Relaxed structures from a DFT study of a Si vacancy near the interface of Si3N4 on Si(001)

They can include metastable forms and reference structures, such as a clean host or a free molecule. Learned potentials proposed many of the starting structures, and made any amorphous part.

A periodic cell (H18N72Si162, charge +2), relaxed in r2SCAN:
252
Lattice="11.5491 0 0 0 11.5491 0 0.5542 0.4135 28.1478" pbc="T T T"
N 6.914 3.767 0.003
N 11.468 5.123 0.079
N 10.94 9.012 0.127
H 7.09 6.849 0.218
N 6.752 10.778 0.236
H 0.26 6.052 0.294
Si 9.796 0.841 0.491
N 4.079 3.954 0.467
N 4.185 0.208 0.553
Si 7.414 9.22 0.583
Si 9.969 4.74 0.926
Si 2.531 3.457 1.138
Si 5.692 3.908 1.198
Si 3.045 7.694 1.23
Si 2.593 11.5 1.238
Si 5.674 11.472 1.407
Si 5.477 7.941 1.47
Si 10.226 8.692 1.733
N 8.591 9.35 1.939
Si 9.979 2.507 2.192
Si 2.258 5.667 2.329
Si 6.018 1.99 2.539
Si 5.99 5.887 2.531
Si 9.971 6.393 2.537
Si 2.275 9.538 2.516
Si 2.323 1.796 2.699
Si 5.664 9.713 2.946
Si 0.149 9.602 3.545
Si 7.878 9.665 3.577
Si 0.232 2.074 3.724
Si 8.076 2.138 3.668
Si 0.36 5.917 3.767
Si 7.992 5.974 3.788
Si 4.073 5.765 3.882
Si 4.199 1.936 4.038
Si 3.828 9.718 4.233
Si 8.048 0.111 4.971
Si 0.161 11.599 4.999
Si 0.272 3.984 5.131
Si 8.003 4.014 5.119
Si 0.28 7.828 5.14
Si 7.943 7.867 5.15
Si 4.112 3.914 5.302
Si 4.031 7.67 5.319
Si 4.054 0.105 5.466
Si 6.095 3.975 6.545
Si 9.901 3.995 6.508
Si 6.034 7.815 6.547
Si 9.878 7.816 6.498
Si 6.138 11.631 6.522
Si 9.863 11.639 6.483
Si 2.012 0.13 6.578
Si 2.14 3.962 6.574
Si 2.104 7.804 6.619
Si 6.058 2.037 7.887
Si 2.072 2.056 7.941
Si 9.862 2.057 7.852
Si 6.03 5.895 7.92
Si 9.857 5.91 7.9
Si 2.117 9.744 7.941
Si 6.038 9.724 7.921
Si 9.859 9.725 7.898
Si 2.106 5.877 7.951
Si 4.072 2.061 9.215
Si 7.962 2.084 9.264
Si 11.722 2.094 9.308
Si 0.198 5.904 9.312
Si 4.07 5.917 9.251
Si 7.941 5.909 9.287
Si 0.206 9.713 9.314
Si 4.077 9.742 9.256
Si 7.94 9.7 9.298
Si 4.041 4 10.608
Si 4.058 11.684 10.569
Si 7.924 11.686 10.578
Si 11.751 11.685 10.605
Si 7.909 4.006 10.668
Si 11.74 4.015 10.697
Si 0.211 7.796 10.717
Si 4.051 7.815 10.655
Si 7.906 7.789 10.707
Si 5.981 0.184 11.905
Si 2.139 11.717 11.933
Si 2.148 4.043 12.039
Si 5.94 4.045 12.001
Si 9.829 11.641 11.951
Si 9.822 4.041 12.059
Si 2.154 7.804 12.089
Si 5.944 7.798 12.067
Si 9.828 7.76 12.086
Si 9.818 2.034 13.247
Si 2.161 2.079 13.316
Si 5.891 2.095 13.285
Si 9.81 9.735 13.341
Si 2.091 9.824 13.311
Si 5.992 9.83 13.259
Si 5.895 5.883 13.521
Si 2.16 5.9 13.557
Si 9.816 5.893 13.563
Si 7.856 2.01 14.517
Si 11.751 2.014 14.58
Si 4.06 9.99 14.572
Si 7.867 9.712 14.674
Si 11.727 9.756 14.708
Si 4.03 2.184 14.776
Si 7.817 5.832 14.897
Si 11.782 5.905 14.96
Si 4.035 5.905 15.09
Si 7.859 11.704 15.899
Si 4.113 8.193 15.98
Si 11.632 11.717 16
Si 4.011 0.268 16.102
Si 7.867 3.736 16.063
Si 11.717 3.784 16.085
Si 7.772 7.843 16.146
Si 11.834 7.959 16.237
Si 3.991 3.806 16.558
H 9.606 9.774 17.104
Si 9.68 0.674 17.282
Si 9.793 3.158 17.283
Si 9.736 8.291 17.323
Si 2.348 8.677 17.414
Si 6.027 11.706 17.387
Si 1.987 11.787 17.418
Si 5.897 8.518 17.482
Si 6.166 3.229 17.641
Si 1.799 3.317 17.745
N 6.075 10.135 18.157
N 2.079 10.248 18.265
N 6.269 1.558 18.438
N 1.612 1.642 18.477
N 2.749 7.454 18.578
N 5.634 7.409 18.789
N 9.795 4.002 18.868
N 6.636 4.348 18.936
N 1.323 4.532 18.944
H 6.371 6.717 18.897
H 11.577 7.203 18.91
H 6.732 10.098 18.946
N 11.11 9.896 19.442
Si 9.905 11.158 19.413
N 3.997 5.128 19.451
Si 4.151 6.863 19.458
Si 1.335 7.351 19.578
Si 9.796 8.723 19.637
Si 8.212 4.08 19.673
Si 11.317 4.258 19.771
Si 1.216 10.154 19.823
Si 0.765 1.376 20.065
N 8.728 10.091 20.137
N 10.649 0.895 20.196
Si 6.393 1.698 20.214
Si 5.352 4.321 20.188
Si 2.451 4.905 20.283
H 10.025 1.671 20.39
N 7.808 2.625 20.602
N 1.609 8.745 20.587
N 5.077 2.72 20.678
N 0.498 2.936 20.668
N 1.711 6.337 20.845
N 1.56 11.545 20.827
H 3.926 10.253 20.894
N 9.273 7.774 20.998
N 8.383 5.05 21.093
H 6.104 8.669 21.052
N 4.106 7.192 21.234
N 10.93 5.07 21.283
N 5.95 0.575 21.482
H 6.509 5.797 21.632
Si 2.521 7.733 21.604
Si 8.323 9.233 21.63
N 5.759 5.119 21.665
Si 9.576 6.17 21.7
N 6.594 9.244 21.736
N 3.071 4.377 21.826
N 3.941 10.405 21.903
Si 8.295 3.578 21.99
Si 4.849 1.812 22.142
Si 11.229 3.486 22.057
Si 4.264 5.71 22.229
Si 5.658 10.593 22.288
Si 2.614 11.48 22.273
N 3.137 1.584 22.372
N 9.773 2.752 22.378
H 11.526 8.89 22.71
Si 2.477 3.115 22.851
H 10.991 11.573 22.874
N 0.794 3.042 23.238
N 11.23 8.03 23.162
N 2.321 8.099 23.189
N 8.92 9.562 23.262
N 9.267 6.44 23.427
N 7.987 3.802 23.699
N 5.407 2.07 23.799
N 8.191 0.961 23.873
Si 9.091 2.416 23.909
N 4.186 5.937 23.928
Si 9.735 8.116 23.94
N 2.037 10.857 23.86
N 10.84 11.534 23.881
Si 1.023 7.455 24.029
N 5.982 10.875 23.976
N 1.315 5.81 24.124
Si 9.17 11.082 24.218
H 4.36 7.952 24.251
Si 6.543 0.905 24.426
N 3.031 3.533 24.401
Si 8.368 5.33 24.439
Si 2.603 9.266 24.393
H 0.56 5.268 24.526
N 4.236 8.851 24.707
Si 2.795 5.218 24.753
N 7 6.24 24.812
Si 0.739 11.533 24.843
Si 11.968 2.755 24.866
Si 5.475 5.6 25.005
N 10.25 2.577 25.093
Si 4.429 2.796 25.068
Si 5.565 9.753 25.242
N 1.292 8.465 25.434
N 1.232 1.485 25.598
N 9.957 8.463 25.696
N 5.221 4.114 25.802
N 11.959 4.096 25.932
N 6.928 8.809 25.862
N 8.747 10.876 25.892
N 9.132 4.99 25.98
N 6.534 1.05 26.184
Si 10.301 3.82 26.232
N 11.816 10.731 26.246
N 3.886 1.719 26.312
Si 6.743 7.172 26.277
Si 11.514 9.061 26.381
N 2.831 5.36 26.495
Si 8.536 9.258 26.451
N 4.784 10.566 26.518
N 5.217 6.517 26.556
Si 7.974 0.458 26.98
Si 5.013 0.618 26.964
Si 2.288 1.733 26.96
Si 4.465 5.078 27.064
H 4.17 9.971 27.056
Si 1.444 4.608 27.163
N 7.938 6.869 27.476
Si 8.633 5.323 27.615
N 9.034 1.523 27.731
H 10.268 3.519 27.67
H 7.747 3.216 27.945
Si 11.978 11.127 27.891
N 2.067 3.209 27.959
H 3.101 8.26 27.98
N 2.006 11.924 28.061

A periodic cell (H18N72Si162, charge +1, net moment 1 μB), relaxed in r2SCAN:
252
Lattice="11.5491 0 0 0 11.5491 0 0.5542 0.4135 28.1478" pbc="T T T"
N 6.911 3.767 0
N 11.46 5.128 0.069
N 10.942 9.012 0.124
H 7.089 6.849 0.216
N 6.75 10.775 0.233
H 0.277 6.039 0.32
N 4.185 0.213 0.549
Si 9.795 0.84 0.494
N 4.08 3.957 0.466
Si 7.413 9.219 0.586
Si 9.966 4.745 0.926
Si 2.532 3.462 1.143
Si 5.692 3.907 1.2
Si 3.048 7.69 1.23
Si 2.594 11.498 1.24
Si 5.673 11.472 1.408
Si 5.48 7.938 1.473
Si 10.228 8.691 1.736
N 8.594 9.352 1.937
Si 9.978 2.506 2.194
Si 2.259 5.664 2.326
Si 6.018 1.987 2.535
Si 5.99 5.883 2.53
Si 9.97 6.392 2.538
Si 2.281 9.539 2.508
Si 2.324 1.792 2.692
Si 5.664 9.718 2.943
Si 0.156 9.6 3.545
Si 7.878 9.665 3.578
Si 0.233 2.074 3.723
Si 8.072 2.14 3.67
Si 0.359 5.92 3.768
Si 7.99 5.975 3.791
Si 4.071 5.764 3.882
Si 4.199 1.935 4.037
Si 3.831 9.71 4.233
Si 8.047 0.111 4.971
Si 0.162 11.598 4.997
Si 0.274 3.983 5.128
Si 8.005 4.013 5.12
Si 0.283 7.827 5.14
Si 7.944 7.868 5.149
Si 4.114 3.912 5.298
Si 4.027 7.671 5.318
Si 4.055 0.103 5.459
Si 6.093 3.977 6.544
Si 9.902 3.996 6.507
Si 6.031 7.814 6.546
Si 9.88 7.817 6.498
Si 6.137 11.63 6.524
Si 9.865 11.638 6.483
Si 2.016 0.126 6.577
Si 2.14 3.961 6.572
Si 2.105 7.798 6.622
Si 6.061 2.038 7.886
Si 2.073 2.055 7.938
Si 9.866 2.058 7.851
Si 6.034 5.897 7.918
Si 9.86 5.91 7.9
Si 2.117 9.739 7.941
Si 6.038 9.722 7.921
Si 9.859 9.723 7.899
Si 2.105 5.875 7.952
Si 4.072 2.059 9.216
Si 7.964 2.083 9.265
Si 11.724 2.091 9.309
Si 0.2 5.9 9.315
Si 4.07 5.915 9.252
Si 7.941 5.909 9.287
Si 0.208 9.713 9.316
Si 4.077 9.744 9.258
Si 7.939 9.701 9.3
Si 4.045 4 10.611
Si 4.061 11.684 10.573
Si 7.928 11.686 10.58
Si 11.751 11.683 10.608
Si 7.915 4.008 10.67
Si 11.742 4.013 10.701
Si 0.211 7.793 10.719
Si 4.053 7.814 10.658
Si 7.909 7.788 10.71
Si 5.984 0.184 11.908
Si 2.14 11.718 11.937
Si 2.15 4.04 12.043
Si 5.943 4.042 12.003
Si 9.83 11.64 11.954
Si 9.825 4.038 12.062
Si 2.154 7.805 12.091
Si 5.947 7.8 12.07
Si 9.828 7.76 12.088
Si 9.824 2.033 13.252
Si 2.165 2.077 13.324
Si 5.898 2.095 13.292
Si 9.812 9.732 13.347
Si 2.094 9.824 13.316
Si 5.994 9.833 13.265
Si 5.898 5.882 13.525
Si 2.162 5.899 13.562
Si 9.819 5.892 13.567
Si 7.864 2.007 14.518
Si 11.751 2.011 14.583
Si 4.061 9.993 14.574
Si 7.871 9.713 14.677
Si 11.727 9.758 14.709
Si 4.035 2.179 14.779
Si 7.821 5.83 14.9
Si 11.783 5.905 14.964
Si 4.038 5.907 15.093
Si 7.857 11.705 15.907
Si 4.115 8.198 15.986
Si 11.642 11.716 16.009
Si 4.012 0.267 16.113
Si 7.869 3.733 16.066
Si 11.721 3.782 16.089
Si 7.77 7.843 16.151
Si 11.838 7.96 16.241
Si 3.994 3.803 16.56
H 9.61 9.773 17.109
Si 9.683 0.673 17.28
Si 9.795 3.155 17.284
Si 9.738 8.289 17.32
Si 2.348 8.679 17.416
Si 6.029 11.705 17.385
Si 1.987 11.786 17.418
Si 5.899 8.52 17.485
Si 6.167 3.228 17.64
Si 1.801 3.315 17.745
N 6.078 10.135 18.165
N 2.088 10.248 18.275
N 6.271 1.558 18.441
N 1.617 1.642 18.485
N 2.751 7.455 18.582
N 5.636 7.409 18.793
N 9.797 4.002 18.871
N 6.638 4.348 18.937
N 1.326 4.532 18.947
H 6.37 6.712 18.892
H 11.576 7.202 18.916
H 6.769 10.101 18.926
N 11.113 9.896 19.444
Si 9.909 11.159 19.409
N 3.999 5.13 19.454
Si 4.153 6.865 19.459
Si 1.335 7.352 19.58
Si 9.8 8.723 19.633
Si 8.213 4.079 19.673
Si 11.319 4.258 19.772
Si 1.22 10.154 19.822
Si 0.767 1.375 20.065
N 8.731 10.09 20.135
N 10.651 0.89 20.205
Si 6.392 1.699 20.211
Si 5.355 4.322 20.187
Si 2.452 4.906 20.283
H 10.027 1.668 20.391
N 7.807 2.626 20.605
N 1.608 8.745 20.592
N 5.078 2.722 20.681
N 0.497 2.935 20.67
N 1.712 6.337 20.848
N 1.56 11.544 20.831
H 3.927 10.255 20.894
N 9.276 7.775 20.998
H 6.114 8.688 21.031
N 8.383 5.051 21.093
N 4.106 7.192 21.237
N 10.931 5.07 21.284
N 5.951 0.577 21.483
H 6.508 5.799 21.632
Si 2.521 7.733 21.605
Si 8.327 9.235 21.627
N 5.76 5.119 21.666
Si 9.577 6.171 21.7
N 6.597 9.245 21.735
N 3.07 4.377 21.827
N 3.943 10.406 21.904
Si 8.294 3.579 21.99
Si 4.851 1.813 22.142
Si 11.23 3.487 22.056
Si 4.264 5.71 22.228
Si 5.661 10.595 22.286
Si 2.614 11.48 22.272
N 3.138 1.585 22.374
N 9.773 2.754 22.38
H 11.527 8.887 22.707
Si 2.477 3.115 22.851
H 10.991 11.575 22.874
N 0.794 3.042 23.238
N 11.232 8.03 23.164
N 2.321 8.1 23.191
N 8.921 9.563 23.262
N 9.268 6.441 23.427
N 7.987 3.802 23.699
N 5.408 2.071 23.8
N 8.192 0.962 23.873
Si 9.091 2.417 23.91
N 4.186 5.937 23.927
Si 9.735 8.117 23.941
N 2.038 10.857 23.861
N 10.841 11.535 23.881
Si 1.024 7.456 24.032
N 5.984 10.876 23.975
N 1.315 5.811 24.126
H 4.362 7.954 24.244
Si 9.17 11.082 24.219
Si 6.544 0.906 24.427
N 3.031 3.534 24.401
Si 8.368 5.33 24.439
Si 2.604 9.267 24.395
H 0.561 5.269 24.531
N 4.238 8.851 24.704
Si 2.795 5.219 24.754
N 7 6.239 24.811
Si 0.739 11.534 24.844
Si 11.968 2.756 24.866
Si 5.475 5.6 25.006
N 10.251 2.578 25.092
Si 4.428 2.796 25.069
Si 5.566 9.754 25.242
N 1.294 8.467 25.436
N 1.232 1.486 25.597
N 9.958 8.463 25.696
N 5.221 4.115 25.801
N 11.959 4.096 25.931
N 6.929 8.808 25.861
N 8.745 10.874 25.89
N 9.132 4.989 25.979
N 6.535 1.051 26.183
Si 10.301 3.82 26.233
N 11.815 10.732 26.245
N 3.885 1.718 26.309
Si 6.743 7.172 26.277
Si 11.515 9.062 26.385
N 2.831 5.361 26.495
Si 8.537 9.257 26.454
N 4.783 10.568 26.514
N 5.217 6.517 26.553
Si 7.973 0.456 26.982
Si 5.013 0.619 26.966
Si 2.288 1.734 26.962
Si 4.465 5.079 27.066
H 4.187 9.968 27.066
Si 1.444 4.609 27.164
N 7.938 6.868 27.474
Si 8.632 5.322 27.616
N 9.035 1.52 27.729
H 10.267 3.514 27.668
Si 11.979 11.128 27.892
N 2.068 3.21 27.958
H 7.751 3.216 27.951
H 3.109 8.26 27.979
N 2.007 11.922 28.058

A periodic cell (H18N72Si162), relaxed in r2SCAN:
252
Lattice="11.5491 0 0 0 11.5491 0 0.5542 0.4135 28.1478" pbc="T T T"
N 6.912 3.766 -0.002
N 11.456 5.134 0.062
N 10.943 9.013 0.122
H 7.088 6.848 0.214
N 6.749 10.773 0.23
H 0.29 6.028 0.342
N 4.186 0.217 0.545
Si 9.795 0.841 0.497
N 4.082 3.96 0.465
Si 7.413 9.22 0.589
Si 9.965 4.749 0.927
Si 2.533 3.466 1.147
Si 5.694 3.908 1.202
Si 3.052 7.688 1.23
Si 2.596 11.497 1.242
Si 5.672 11.473 1.409
Si 5.483 7.936 1.476
Si 10.232 8.691 1.738
N 8.597 9.355 1.934
Si 9.978 2.506 2.197
Si 2.26 5.664 2.322
Si 6.019 1.985 2.531
Si 5.991 5.882 2.53
Si 9.969 6.392 2.538
Si 2.288 9.542 2.502
Si 2.326 1.789 2.686
Si 5.665 9.723 2.939
Si 0.163 9.598 3.544
Si 7.88 9.666 3.579
Si 0.235 2.075 3.723
Si 8.07 2.143 3.671
Si 0.36 5.921 3.767
Si 7.988 5.976 3.792
Si 4.07 5.765 3.883
Si 4.198 1.935 4.037
Si 3.835 9.704 4.233
Si 8.047 0.111 4.971
Si 0.164 11.598 4.995
Si 0.276 3.982 5.125
Si 8.006 4.014 5.12
Si 0.286 7.827 5.14
Si 7.945 7.87 5.148
Si 4.115 3.911 5.293
Si 4.024 7.673 5.316
Si 4.057 0.103 5.453
Si 6.091 3.979 6.544
Si 9.902 3.998 6.507
Si 6.029 7.813 6.545
Si 9.882 7.817 6.498
Si 6.135 11.63 6.526
Si 9.868 11.637 6.483
Si 2.02 0.123 6.577
Si 2.14 3.961 6.57
Si 2.107 7.792 6.625
Si 6.064 2.041 7.886
Si 2.074 2.054 7.936
Si 9.869 2.059 7.85
Si 6.038 5.899 7.917
Si 9.863 5.91 7.901
Si 2.116 9.735 7.941
Si 6.039 9.72 7.92
Si 9.86 9.72 7.9
Si 2.104 5.872 7.953
Si 4.073 2.058 9.217
Si 7.966 2.082 9.266
Si 11.727 2.089 9.311
Si 0.203 5.897 9.317
Si 4.071 5.914 9.252
Si 7.941 5.909 9.287
Si 0.211 9.713 9.318
Si 4.077 9.745 9.26
Si 7.939 9.701 9.302
Si 4.048 4 10.614
Si 4.063 11.685 10.577
Si 7.932 11.686 10.583
Si 11.75 11.681 10.612
Si 7.921 4.011 10.671
Si 11.744 4.012 10.705
Si 0.211 7.788 10.722
Si 4.055 7.812 10.661
Si 7.912 7.786 10.712
Si 5.988 0.185 11.91
Si 2.141 11.718 11.94
Si 2.152 4.037 12.048
Si 5.947 4.039 12.006
Si 9.831 11.638 11.958
Si 9.828 4.034 12.065
Si 2.155 7.806 12.093
Si 5.95 7.802 12.074
Si 9.829 7.761 12.091
Si 9.829 2.031 13.257
Si 2.169 2.075 13.334
Si 5.905 2.095 13.299
Si 2.097 9.825 13.321
Si 5.996 9.837 13.273
Si 9.813 9.729 13.353
Si 5.902 5.881 13.528
Si 2.165 5.899 13.566
Si 9.822 5.89 13.571
Si 7.873 2.004 14.52
Si 11.75 2.009 14.587
Si 4.063 9.996 14.575
Si 7.875 9.714 14.682
Si 11.727 9.761 14.711
Si 4.041 2.173 14.781
Si 7.825 5.829 14.903
Si 11.784 5.907 14.968
Si 4.041 5.909 15.096
Si 7.855 11.707 15.917
Si 4.116 8.204 15.991
Si 11.651 11.714 16.02
Si 4.013 0.265 16.126
Si 7.871 3.73 16.068
Si 11.724 3.78 16.094
Si 7.768 7.843 16.157
Si 11.843 7.963 16.247
Si 3.997 3.799 16.561
H 9.617 9.771 17.116
Si 9.685 0.672 17.279
Si 9.797 3.152 17.285
Si 9.739 8.286 17.319
Si 2.348 8.681 17.419
Si 6.031 11.702 17.382
Si 1.988 11.785 17.418
Si 5.901 8.523 17.487
Si 6.168 3.226 17.638
Si 1.804 3.313 17.745
N 6.08 10.135 18.176
N 2.099 10.249 18.285
N 6.272 1.559 18.445
N 1.624 1.644 18.494
N 2.751 7.456 18.588
N 5.638 7.409 18.798
N 9.799 4.001 18.874
N 6.639 4.349 18.939
H 6.364 6.701 18.879
H 11.574 7.201 18.924
H 6.802 10.102 18.908
N 1.329 4.533 18.951
N 11.116 9.896 19.447
Si 9.914 11.161 19.406
N 4.001 5.133 19.459
Si 4.154 6.867 19.46
Si 1.336 7.353 19.582
Si 9.804 8.723 19.631
Si 8.215 4.08 19.672
Si 11.321 4.258 19.772
Si 1.224 10.155 19.822
Si 0.769 1.376 20.064
N 8.734 10.09 20.134
N 10.654 0.887 20.214
Si 6.391 1.701 20.207
Si 5.357 4.324 20.187
Si 2.453 4.908 20.283
H 10.03 1.667 20.39
N 7.807 2.628 20.608
N 1.606 8.745 20.598
N 5.08 2.725 20.684
N 0.496 2.935 20.672
N 1.562 11.544 20.836
N 1.713 6.338 20.852
H 3.928 10.255 20.894
N 9.28 7.777 21
H 6.125 8.705 21.014
N 8.384 5.053 21.094
N 4.107 7.193 21.241
N 10.932 5.072 21.286
N 5.952 0.579 21.484
H 6.506 5.804 21.633
Si 2.521 7.733 21.607
Si 8.332 9.237 21.625
N 5.762 5.119 21.669
Si 9.578 6.172 21.699
N 6.601 9.247 21.735
N 3.071 4.378 21.829
N 3.945 10.407 21.904
Si 8.294 3.582 21.99
Si 4.852 1.815 22.143
Si 11.23 3.488 22.056
Si 4.264 5.71 22.228
Si 5.663 10.597 22.284
Si 2.615 11.481 22.271
N 3.14 1.585 22.377
N 9.773 2.757 22.381
H 11.53 8.883 22.701
Si 2.477 3.116 22.851
H 10.992 11.579 22.872
N 0.794 3.044 23.239
N 11.234 8.032 23.167
N 2.323 8.101 23.194
N 8.924 9.564 23.262
N 9.269 6.442 23.428
N 7.987 3.804 23.7
N 5.41 2.073 23.8
N 8.193 0.963 23.872
Si 9.091 2.419 23.91
N 4.186 5.938 23.927
Si 9.737 8.119 23.942
N 2.04 10.858 23.863
N 10.842 11.537 23.88
Si 1.026 7.459 24.035
N 5.986 10.877 23.974
N 1.316 5.814 24.129
H 4.366 7.958 24.236
Si 9.172 11.083 24.219
Si 6.545 0.907 24.428
N 3.032 3.535 24.401
Si 8.369 5.332 24.44
Si 2.607 9.268 24.397
H 0.562 5.271 24.535
N 4.241 8.851 24.702
Si 2.796 5.22 24.755
N 7 6.241 24.81
Si 0.74 11.535 24.845
Si 11.969 2.757 24.867
Si 5.475 5.601 25.006
N 10.251 2.579 25.092
Si 4.429 2.797 25.069
Si 5.568 9.755 25.241
N 1.296 8.469 25.439
N 1.233 1.488 25.597
N 9.96 8.464 25.697
N 5.221 4.117 25.801
N 11.959 4.098 25.932
N 6.93 8.809 25.859
N 8.745 10.875 25.889
N 9.133 4.991 25.978
N 6.536 1.053 26.182
Si 10.301 3.82 26.234
N 11.813 10.734 26.245
N 3.886 1.718 26.306
Si 6.744 7.173 26.276
Si 11.516 9.064 26.389
N 2.832 5.363 26.495
Si 8.538 9.258 26.456
N 4.783 10.57 26.51
N 5.217 6.519 26.55
Si 7.974 0.456 26.983
Si 5.013 0.621 26.968
Si 2.29 1.735 26.964
Si 4.466 5.081 27.068
H 4.203 9.966 27.075
Si 1.444 4.611 27.166
N 7.938 6.868 27.472
Si 8.634 5.321 27.617
N 9.038 1.518 27.727
H 10.265 3.511 27.666
Si 11.981 11.131 27.893
N 2.07 3.212 27.956
H 7.759 3.216 27.96
H 3.117 8.262 27.976
N 2.009 11.922 28.055
